Relaxed structures: P4/nmm ZrSiS(001) on P4/mmm FePt(001)

5 cells of ZrSiS(001) on 8 of FePt(001), with [2-10] along [110]; the film is strained by −2.7% and −2.7% in the plane and +2.8% along its normal. The learned potential PET-MAD placed the film on the substrate, for up to three pairs of terminations. DFT then relaxed up to 6 Å on each side of the interface, with the rest of the substrate held and the rest of the film rigid, and the same atoms of each slab alone.

The interface (32 Fe, 32 Pt, 20 S, 20 Si and 20 Zr atoms), relaxed in r2SCAN+rVV10:
124
Lattice="5.4544 5.4544 0 -5.4544 5.4544 0 0 0 43.2" pbc="T T F"
Pt -1.364 1.364 6.852
Pt 1.364 1.364 6.852
Pt -4.091 4.091 6.852
Pt -1.364 4.091 6.852
Pt 1.364 4.091 6.852
Pt 4.091 4.091 6.852
Pt -1.364 6.818 6.852
Pt 1.364 6.818 6.852
Fe 0 0 8.706
Fe -2.727 2.727 8.706
Fe 0 2.727 8.706
Fe 2.727 2.727 8.706
Fe -2.727 5.454 8.706
Fe 0 5.454 8.706
Fe 2.727 5.454 8.706
Fe 0 8.182 8.706
Pt -1.364 1.364 10.561
Pt 1.364 1.364 10.561
Pt -4.091 4.091 10.561
Pt -1.364 4.091 10.561
Pt 1.364 4.091 10.561
Pt 4.091 4.091 10.561
Pt -1.364 6.818 10.561
Pt 1.364 6.818 10.561
Fe 0 0 12.415
Fe -2.727 2.727 12.415
Fe 0 2.727 12.415
Fe 2.727 2.727 12.415
Fe -2.727 5.454 12.415
Fe 0 5.454 12.415
Fe 2.727 5.454 12.415
Fe 0 8.182 12.415
Pt -1.364 1.364 14.27
Pt 1.364 1.364 14.27
Pt -4.091 4.091 14.27
Pt -1.364 4.091 14.27
Pt 1.364 4.091 14.27
Pt 4.091 4.091 14.27
Pt -1.364 6.818 14.27
Pt 1.364 6.818 14.27
Fe -2.714 2.739 16.122
Fe -0.008 2.753 16.119
Fe -2.72 5.429 16.119
Fe -0.013 5.443 16.122
Fe 2.737 5.439 16.123
Fe 5.426 5.442 16.12
Fe -2.698 8.195 16.12
Fe -0.01 8.198 16.123
Pt 1.363 1.364 17.9
Pt 1.363 6.818 17.932
Pt 1.369 4.101 17.986
Pt -1.353 6.813 17.98
Pt 4.081 6.823 17.98
Pt 1.358 9.536 17.986
Pt -1.364 4.091 18.058
Pt 4.091 4.091 18.07
Fe 0 2.597 19.77
Fe 2.588 2.705 19.766
Fe -5.314 5.475 19.768
Fe 0.112 5.453 19.833
Fe -2.728 5.585 19.767
Fe 2.735 5.568 19.83
Fe -0.01 8.069 19.832
Fe 2.617 8.182 19.831
S 1.363 6.828 21.611
S 0.246 3.595 21.774
S -2.976 4.606 21.777
S 4.593 5.709 21.773
S -1.869 7.945 21.775
Zr 1.363 1.373 22.762
Zr -1.904 2.461 22.789
Zr 2.45 4.641 22.788
Zr -0.826 5.739 22.789
Zr 0.274 9.014 22.789
Si -0.269 1.917 24.96
Si 1.906 3.004 24.96
Si -1.365 4.1 24.966
Si 4.09 4.1 24.966
Si -4.636 5.196 24.96
Si 0.817 5.193 24.96
Si -2.461 6.284 24.961
Si 2.997 6.282 24.96
Si -0.272 7.373 24.96
Si 1.908 8.462 24.96
Zr 0.272 3.555 27.162
Zr -3.001 4.646 27.162
Zr 4.635 5.737 27.162
Zr 1.362 6.827 27.162
Zr -1.91 7.918 27.162
S 1.362 1.374 28.099
S -1.911 2.465 28.099
S 2.453 4.646 28.099
S -0.82 5.737 28.099
S 0.271 9.01 28.099
S 0.274 3.554 30.161
S -2.999 4.644 30.161
S 4.637 5.735 30.161
S 1.364 6.826 30.161
S -1.908 7.917 30.161
Zr 1.365 1.371 31.1
Zr -1.908 2.462 31.1
Zr 2.456 4.644 31.1
Zr -0.817 5.735 31.1
Zr 0.274 9.008 31.1
Si -0.272 1.915 33.279
Si 1.91 3.006 33.278
Si -1.363 4.097 33.278
Si 4.092 4.097 33.279
Si -4.636 5.188 33.278
Si 0.819 5.188 33.279
Si -2.454 6.279 33.279
Si 3 6.278 33.278
Si -0.272 7.369 33.278
Si 1.91 8.46 33.279
Zr 0.275 3.55 35.458
Zr -2.998 4.641 35.458
Zr 4.638 5.731 35.458
Zr 1.366 6.822 35.458
Zr -1.907 7.913 35.458
S 1.365 1.368 36.464
S -1.908 2.459 36.464
S 2.456 4.64 36.464
S -0.817 5.731 36.464
S 0.274 9.004 36.464

The strained slab of P4/nmm ZrSiS(001) alone (20 S, 20 Si and 20 Zr atoms), relaxed in r2SCAN+rVV10:
60
Lattice="5.4544 5.4544 0 -5.4544 5.4544 0 0 0 28" pbc="T T F"
S 0.273 3.56 6.628
S -3 4.651 6.627
S 4.636 5.742 6.628
S 1.364 6.833 6.628
S -1.909 7.924 6.628
Zr 1.364 1.378 7.65
Zr -1.909 2.469 7.65
Zr 2.455 4.651 7.65
Zr -0.818 5.742 7.65
Zr 0.273 9.014 7.65
Si -0.272 1.924 9.835
Si 1.91 3.014 9.835
Si -1.363 4.105 9.835
Si 4.091 4.105 9.835
Si -4.636 5.196 9.835
Si 0.818 5.196 9.835
Si -2.454 6.287 9.835
Si 3 6.287 9.835
Si -0.272 7.378 9.835
Si 1.91 8.469 9.835
Zr 0.273 3.56 12.035
Zr -2.999 4.651 12.035
Zr 4.637 5.741 12.035
Zr 1.364 6.832 12.035
Zr -1.908 7.923 12.035
S 1.364 1.379 12.972
S -1.909 2.469 12.972
S 2.455 4.651 12.972
S -0.818 5.742 12.972
S 0.273 9.015 12.972
S 0.276 3.558 15.035
S -2.997 4.649 15.035
S 4.639 5.74 15.035
S 1.366 6.831 15.035
S -1.906 7.922 15.035
Zr 1.367 1.376 15.973
Zr -1.906 2.467 15.973
Zr 2.458 4.649 15.973
Zr -0.815 5.74 15.973
Zr 0.276 9.012 15.973
Si -0.27 1.92 18.153
Si 1.912 3.011 18.152
Si -1.361 4.101 18.152
Si 4.094 4.102 18.153
Si -4.634 5.192 18.152
Si 0.821 5.193 18.153
Si -2.452 6.284 18.153
Si 3.002 6.283 18.152
Si -0.27 7.374 18.152
Si 1.912 8.465 18.153
Zr 0.277 3.555 20.331
Zr -2.996 4.646 20.331
Zr 4.64 5.736 20.331
Zr 1.367 6.827 20.331
Zr -1.905 7.918 20.331
S 1.367 1.372 21.337
S -1.906 2.463 21.337
S 2.458 4.645 21.337
S -0.815 5.736 21.337
S 0.276 9.009 21.337

The interface (32 Fe, 32 Pt, 20 S, 20 Si and 20 Zr atoms), relaxed in r2SCAN+rVV10:
124
Lattice="5.4544 5.4544 0 -5.4544 5.4544 0 0 0 43.2" pbc="T T F"
Fe 0 0 6.705
Fe -2.727 2.727 6.705
Fe 0 2.727 6.705
Fe 2.727 2.727 6.705
Fe -2.727 5.454 6.705
Fe 0 5.454 6.705
Fe 2.727 5.454 6.705
Fe 0 8.182 6.705
Pt -1.364 1.364 8.56
Pt 1.364 1.364 8.56
Pt -4.091 4.091 8.56
Pt -1.364 4.091 8.56
Pt 1.364 4.091 8.56
Pt 4.091 4.091 8.56
Pt -1.364 6.818 8.56
Pt 1.364 6.818 8.56
Fe 0 0 10.415
Fe -2.727 2.727 10.415
Fe 0 2.727 10.415
Fe 2.727 2.727 10.415
Fe -2.727 5.454 10.415
Fe 0 5.454 10.415
Fe 2.727 5.454 10.415
Fe 0 8.182 10.415
Pt -1.364 1.364 12.269
Pt 1.364 1.364 12.269
Pt -4.091 4.091 12.269
Pt -1.364 4.091 12.269
Pt 1.364 4.091 12.269
Pt 4.091 4.091 12.269
Pt -1.364 6.818 12.269
Pt 1.364 6.818 12.269
Fe 0 0 14.124
Fe -2.727 2.727 14.124
Fe 0 2.727 14.124
Fe 2.727 2.727 14.124
Fe -2.727 5.454 14.124
Fe 0 5.454 14.124
Fe 2.727 5.454 14.124
Fe 0 8.182 14.124
Pt -1.363 1.363 15.977
Pt -4.09 4.091 15.955
Pt -1.358 4.088 15.969
Pt 1.364 4.091 15.955
Pt 4.086 4.093 15.969
Pt -4.093 6.813 15.97
Pt -1.364 6.818 15.985
Pt 1.367 6.823 15.969
Fe -2.726 2.748 17.836
Fe 0.023 2.726 17.838
Fe 2.689 2.735 17.826
Fe -2.733 5.417 17.824
Fe 0.038 5.448 17.825
Fe 2.707 5.453 17.836
Fe 0.007 8.22 17.826
Fe 0 10.886 17.838
Pt -1.36 6.816 19.542
Pt -1.362 1.363 19.563
Pt 1.371 1.375 19.638
Pt -1.377 4.094 19.632
Pt 1.361 6.808 19.632
Pt -1.354 9.538 19.638
Pt -4.091 4.091 19.655
Pt 1.363 4.093 19.656
S -0.26 4.584 21.736
S -3.542 5.737 21.74
S 0.884 7.864 21.748
S 3.067 3.556 21.752
S -1.328 1.346 21.856
Zr 0.865 2.437 22.716
Zr -2.418 3.537 22.716
Zr 1.936 5.707 22.718
Zr -1.326 6.798 22.679
Zr -0.234 10.062 22.718
Si 0.313 0.799 24.909
Si -0.78 2.984 24.908
Si -4.053 4.072 24.908
Si 1.401 4.072 24.908
Si -1.872 5.165 24.897
Si 3.582 5.16 24.91
Si 0.308 6.253 24.897
Si -2.961 7.345 24.897
Si 2.49 7.345 24.909
Si -0.78 8.434 24.898
Zr -1.326 1.345 27.104
Zr 3.038 3.526 27.104
Zr -0.235 4.617 27.104
Zr -3.508 5.708 27.104
Zr 0.856 7.89 27.104
S 0.855 2.436 28.041
S -2.417 3.527 28.041
S 1.946 5.709 28.041
S -1.327 6.8 28.041
S -0.236 10.072 28.041
S -1.324 1.343 30.104
S 3.04 3.525 30.104
S -0.233 4.616 30.104
S -3.506 5.707 30.104
S 0.858 7.889 30.104
Zr 0.858 2.434 31.042
Zr -2.414 3.525 31.042
Zr 1.949 5.707 31.042
Zr -1.324 6.797 31.042
Zr -0.233 10.07 31.042
Si 0.312 0.795 33.221
Si -0.778 2.978 33.222
Si -4.051 4.068 33.222
Si 1.403 4.068 33.221
Si -1.87 5.159 33.221
Si 3.585 5.159 33.222
Si 0.312 6.25 33.222
Si -2.96 7.341 33.222
Si 2.494 7.341 33.221
Si -0.779 8.432 33.221
Zr -1.323 1.34 35.401
Zr 3.041 3.521 35.401
Zr -0.232 4.612 35.401
Zr -3.505 5.703 35.401
Zr 0.859 7.885 35.401
S 0.858 2.43 36.406
S -2.414 3.521 36.406
S 1.949 5.703 36.406
S -1.323 6.793 36.406
S -0.233 10.066 36.406
